Relaxed crystal structures

K2NiTeO6 (P-3m1), relaxed in r2SCAN+U:
{"group": "P-3m1", "cell": {"a": 5.883, "c": 5.067}, "sites": [["K", "2d", "1/3", "2/3", 0.8389], ["Ni", "1a", 0, 0, 0], ["Te", "1b", 0, 0, 0.5], ["O", "6i", 0.1413, 0.2826, 0.2435]]}

K2BaNi2TeO9 (P63/mmc), relaxed in r2SCAN+U:
{"group": "P6_3/mmc", "cell": {"a": 5.753, "c": 14.867}, "sites": [["K", "4f", "1/3", "2/3", 0.0957], ["Ba", "2d", "1/3", "2/3", 0.75], ["Ni", "4e", 0, 0, 0.1697], ["Te", "2a", 0, 0, 0], ["O", "6h", 0.1409, 0.2818, 0.25], ["O", "12k", 0.8538, 0.7076, 0.0861]]}

Rb2NiTeO6 (P-3m1), relaxed in B3LYP:
{"group": "P-3m1", "cell": {"a": 6.297, "c": 5.119}, "sites": [["Rb", "2d", "1/3", "2/3", 0.8343], ["Ni", "1a", 0, 0, 0], ["Te", "1b", 0, 0, 0.5], ["O", "6i", 0.1319, 0.2638, 0.2439]]}
